Relaxed structures: P42/mnm RuO2(110) on Fm-3m Na2Te(111)

6 cells of RuO2(110) on 5 of Na2Te(111), with [1-12] along [1-21]; the film is strained by −0.1% and −4.1% in the plane and +0.8% along its normal. The learned potential PET-MAD placed the film on the substrate, for up to three pairs of terminations. DFT then relaxed up to 6 Å on each side of the interface, with the rest of the substrate held and the rest of the film rigid, and the same atoms of each slab alone.

The interface (50 Na, 96 O, 48 Ru and 25 Te atoms), relaxed in r2SCAN+rVV10:
219
Lattice="0 8.8469 0 -12.7694 -4.4234 0 0 0 46.08" pbc="T T F"
Na -10.213 -2.946 6.806
Na -12.767 1.477 6.806
Na -7.659 1.477 6.806
Na -2.552 1.477 6.806
Na -5.106 5.901 6.806
Te -12.765 -1.472 7.675
Te -7.657 -1.472 7.675
Te -10.211 2.951 7.675
Te -5.104 2.951 7.675
Te -2.55 7.375 7.675
Na -12.762 -4.418 8.776
Na -10.208 0.006 8.776
Na -5.101 0.006 8.776
Na -7.655 4.429 8.776
Na -2.547 4.429 8.776
Na -7.666 -1.478 10.838
Na -10.22 2.946 10.838
Na -5.112 2.945 10.838
Na -0.004 2.945 10.838
Na -2.558 7.369 10.838
Te -10.216 0 11.887
Te -5.108 0 11.887
Te 0 0 11.887
Te -7.662 4.424 11.887
Te -2.554 4.423 11.887
Na -10.216 -2.949 12.929
Na -7.662 1.474 12.929
Na -2.554 1.474 12.929
Na -5.108 5.898 12.929
Na 0 5.898 12.929
Na -10.216 0 15.015
Na -5.108 0 15.015
Na 0 0 15.015
Na -7.662 4.424 15.015
Na -2.554 4.423 15.015
Te -10.216 -2.949 16.057
Te -7.662 1.474 16.057
Te -2.554 1.474 16.057
Te -5.108 5.898 16.057
Te 0 5.898 16.057
Na -7.662 -1.474 17.1
Na -10.216 2.949 17.1
Na -5.108 2.949 17.1
Na 0 2.949 17.1
Na -2.554 7.372 17.1
Na -10.216 -2.949 19.185
Na -7.662 1.474 19.185
Na -2.554 1.474 19.185
Na -5.108 5.898 19.185
Na 0 5.898 19.185
Te -7.662 -1.474 20.228
Te -10.216 2.949 20.228
Te -5.108 2.949 20.228
Te 0 2.949 20.228
Te -2.554 7.372 20.228
Na -5.107 -0.007 21.096
Na -0.006 0.09 21.193
Na -7.65 4.431 21.22
Na -2.467 4.286 21.404
Na -10.33 -0.027 21.505
Na -7.686 -1.422 23.323
Na -5.063 2.894 23.283
Na -2.609 7.204 23.34
Na -10.134 3.01 23.605
Te -5.125 -0.115 24.095
Te -7.439 4.544 24.286
Te -2.651 4.132 24.561
Te -9.988 0.19 24.906
Na -7.386 1.598 25.24
Te -0.059 0.022 25.45
Na -9.777 -2.984 25.494
Na -12.609 -1.397 25.452
Na -2.994 1.09 25.682
Na -0.469 5.989 25.657
Na -4.713 6.158 25.695
O -2.425 6.663 27.026
O -10.983 -2.173 27.144
O -4.507 0.043 27.24
O -6.682 2.257 27.178
O -0.315 4.441 27.251
O -8.833 4.474 27.277
O -4.811 6.354 28.212
Ru -3.436 -1.131 28.303
O -6.934 -0.269 28.329
Ru -0.304 0.015 28.331
O -2.202 0.32 28.339
Ru -9.939 -3.267 28.395
O -8.608 -1.904 28.398
Ru -12.009 -1.096 28.416
Ru -5.641 1.117 28.362
O -9.072 1.953 28.367
O -0.541 1.957 28.379
O -4.344 2.5 28.45
Ru -7.768 3.326 28.359
O -11.182 4.158 28.411
O -2.683 4.166 28.438
O -6.486 4.713 28.42
Ru -1.429 5.577 28.384
O -0.09 6.922 28.365
Ru -6.716 -2.203 28.519
Ru -8.846 0.022 28.459
O -10.74 0.3 28.465
Ru -10.963 2.231 28.539
Ru -2.433 2.247 28.55
Ru -4.585 4.421 28.544
O -4.563 -0.016 29.616
O -8.835 4.43 29.644
O -0.338 4.456 29.641
O -10.956 -2.2 29.711
O -6.712 2.22 29.652
O -2.473 6.677 29.683
O -0.32 0.023 30.326
O -6.681 -2.17 30.386
O -8.806 0.036 30.359
O -10.958 2.245 30.404
O -2.434 2.221 30.419
O -4.563 4.469 30.404
O -9.039 -2.457 31.597
Ru -10.95 -2.183 31.616
Ru -7.757 -1.07 31.618
O -11.175 -0.24 31.599
O -2.659 -0.242 31.606
Ru -4.563 0.023 31.566
O -6.468 0.301 31.591
Ru -9.882 1.13 31.623
Ru -1.357 1.12 31.611
O -4.783 1.96 31.58
Ru -6.694 2.238 31.583
O -8.604 2.515 31.599
O -0.094 2.518 31.603
Ru -3.502 3.346 31.639
Ru -12.029 3.36 31.609
O -6.919 4.176 31.591
Ru -8.827 4.452 31.581
Ru -0.315 4.457 31.582
O -10.733 4.725 31.614
O -2.22 4.725 31.61
Ru -5.636 5.557 31.635
O -0.532 6.393 31.597
Ru -2.445 6.667 31.605
O -4.353 6.937 31.615
O -6.695 -2.184 32.86
O -8.823 0.027 32.86
O -0.31 0.028 32.86
O -10.951 2.239 32.86
O -2.438 2.239 32.86
O -4.567 4.451 32.86
O -10.954 -2.186 33.545
O -4.569 0.026 33.545
O -6.697 2.237 33.545
O -8.825 4.449 33.545
O -0.312 4.449 33.545
O -2.441 6.661 33.545
Ru -9.889 -3.292 34.779
Ru -6.697 -2.185 34.819
O -8.606 -1.907 34.798
Ru -12.018 -1.08 34.779
Ru -3.505 -1.08 34.779
O -6.917 -0.252 34.802
Ru -8.826 0.026 34.819
Ru -0.313 0.026 34.819
O -10.734 0.305 34.798
O -2.221 0.305 34.798
Ru -5.633 1.131 34.779
O -9.045 1.959 34.802
O -0.532 1.959 34.802
Ru -10.954 2.238 34.819
Ru -2.441 2.238 34.819
O -4.349 2.517 34.798
Ru -7.761 3.343 34.779
O -11.174 4.171 34.802
O -2.661 4.171 34.802
Ru -4.569 4.45 34.819
O -6.477 4.728 34.798
Ru -1.377 5.555 34.779
O -4.789 6.383 34.802
O -0.093 6.94 34.798
O -10.951 -2.183 36.008
O -4.567 0.029 36.008
O -6.695 2.241 36.008
O -8.823 4.453 36.008
O -0.31 4.453 36.008
O -2.438 6.664 36.008
O -6.701 -2.189 36.765
O -8.829 0.023 36.765
O -0.317 0.023 36.765
O -10.958 2.235 36.765
O -2.445 2.235 36.765
O -4.573 4.446 36.765
Ru -10.956 -2.187 37.884
Ru -4.571 0.024 37.884
Ru -6.699 2.236 37.884
Ru -8.827 4.448 37.884
Ru -0.314 4.448 37.884
Ru -2.443 6.66 37.884
O -9.055 -2.472 38.034
O -11.183 -0.26 38.034
O -2.67 -0.26 38.034
O -6.471 0.31 38.023
O -4.798 1.951 38.034
O -8.599 2.522 38.023
O -0.086 2.522 38.023
O -6.927 4.163 38.034
O -10.728 4.734 38.023
O -2.215 4.734 38.023
O -0.542 6.375 38.034
O -4.343 6.946 38.023
Ru -7.766 -1.079 38.07
Ru -9.895 1.133 38.07
Ru -1.382 1.133 38.07
Ru -12.023 3.345 38.07
Ru -3.51 3.345 38.07
Ru -5.638 5.556 38.07
O -6.698 -2.179 39.195
O -8.826 0.033 39.195
O -0.313 0.033 39.195
O -10.954 2.245 39.195
O -2.441 2.245 39.195
O -4.569 4.457 39.195

The strained slab of P42/mnm RuO2(110) alone (96 O and 48 Ru atoms), relaxed in r2SCAN+rVV10:
144
Lattice="0 8.8469 0 -12.7694 -4.4234 0 0 0 25.6" pbc="T T F"
O -10.928 -2.203 6.803
O -4.543 0.009 6.803
O -6.672 2.221 6.803
O -8.8 4.433 6.803
O -0.287 4.433 6.803
O -2.415 6.644 6.803
Ru -9.867 -3.311 7.908
Ru -11.995 -1.1 7.908
Ru -3.482 -1.1 7.908
Ru -5.611 1.112 7.908
Ru -7.739 3.324 7.908
Ru -1.354 5.536 7.908
O -8.571 -1.921 7.992
O -6.905 -0.28 7.989
O -10.699 0.291 7.992
O -2.186 0.291 7.992
O -9.033 1.932 7.989
O -0.52 1.932 7.989
O -4.314 2.503 7.992
O -11.161 4.144 7.989
O -2.648 4.143 7.989
O -6.442 4.714 7.992
O -4.776 6.355 7.989
O -0.058 6.926 7.992
Ru -6.674 -2.206 8.145
Ru -8.802 0.005 8.145
Ru -0.289 0.005 8.145
Ru -10.93 2.217 8.145
Ru -2.417 2.217 8.145
Ru -4.545 4.429 8.145
O -10.931 -2.205 9.236
O -4.546 0.007 9.236
O -6.674 2.218 9.236
O -8.803 4.43 9.236
O -0.29 4.43 9.236
O -2.418 6.642 9.236
O -6.673 -2.205 10.004
O -8.801 0.007 10.004
O -0.288 0.007 10.004
O -10.929 2.219 10.004
O -2.416 2.219 10.004
O -4.544 4.43 10.004
O -9.022 -2.48 11.191
Ru -10.93 -2.205 11.167
Ru -7.737 -1.099 11.238
O -11.15 -0.268 11.191
O -2.637 -0.268 11.191
Ru -4.545 0.007 11.167
O -6.453 0.282 11.19
Ru -9.865 1.113 11.238
Ru -1.352 1.113 11.238
O -4.766 1.943 11.191
Ru -6.673 2.219 11.167
O -8.581 2.494 11.19
O -0.068 2.494 11.19
Ru -11.993 3.324 11.238
Ru -3.48 3.325 11.238
O -6.894 4.155 11.191
Ru -8.801 4.43 11.167
Ru -0.288 4.431 11.167
O -10.709 4.706 11.19
O -2.196 4.706 11.19
Ru -5.609 5.536 11.238
O -0.509 6.367 11.191
Ru -2.417 6.642 11.167
O -4.324 6.918 11.19
O -6.673 -2.205 12.458
O -8.801 0.007 12.458
O -0.288 0.007 12.458
O -10.929 2.219 12.458
O -2.416 2.219 12.458
O -4.545 4.43 12.458
O -10.931 -2.207 13.144
O -4.547 0.005 13.144
O -6.675 2.217 13.144
O -8.803 4.428 13.144
O -0.29 4.428 13.144
O -2.418 6.64 13.144
Ru -9.867 -3.313 14.378
Ru -6.675 -2.206 14.418
O -8.583 -1.928 14.396
Ru -11.995 -1.101 14.378
Ru -3.482 -1.101 14.378
O -6.895 -0.273 14.401
Ru -8.803 0.006 14.418
Ru -0.29 0.006 14.418
O -10.712 0.284 14.396
O -2.199 0.284 14.396
Ru -5.611 1.111 14.378
O -9.023 1.939 14.401
O -0.51 1.939 14.401
Ru -10.932 2.217 14.418
Ru -2.419 2.217 14.418
O -4.327 2.496 14.396
Ru -7.739 3.322 14.378
O -11.151 4.15 14.401
O -2.638 4.15 14.401
Ru -4.547 4.429 14.418
O -6.455 4.708 14.396
Ru -1.354 5.534 14.378
O -4.767 6.362 14.401
O -0.07 6.919 14.396
O -10.929 -2.203 15.606
O -4.544 0.008 15.606
O -6.673 2.22 15.606
O -8.801 4.432 15.606
O -0.288 4.432 15.606
O -2.416 6.644 15.606
O -6.679 -2.209 16.363
O -8.807 0.002 16.363
O -0.294 0.002 16.363
O -10.935 2.214 16.363
O -2.422 2.214 16.363
O -4.551 4.426 16.363
Ru -10.933 -2.208 17.482
Ru -4.548 0.004 17.482
Ru -6.677 2.215 17.482
Ru -8.805 4.427 17.482
Ru -0.292 4.427 17.482
Ru -2.42 6.639 17.482
O -9.033 -2.493 17.632
O -11.161 -0.281 17.632
O -2.648 -0.281 17.632
O -6.449 0.29 17.622
O -4.776 1.931 17.632
O -8.577 2.501 17.622
O -0.064 2.501 17.622
O -6.904 4.142 17.632
O -10.705 4.713 17.622
O -2.192 4.713 17.622
O -0.52 6.354 17.632
O -4.321 6.925 17.622
Ru -7.744 -1.099 17.668
Ru -9.872 1.112 17.668
Ru -1.359 1.112 17.668
Ru -12.001 3.324 17.668
Ru -3.488 3.324 17.668
Ru -5.616 5.536 17.668
O -6.675 -2.199 18.793
O -8.804 0.012 18.793
O -0.291 0.013 18.793
O -10.932 2.224 18.793
O -2.419 2.224 18.793
O -4.547 4.436 18.793
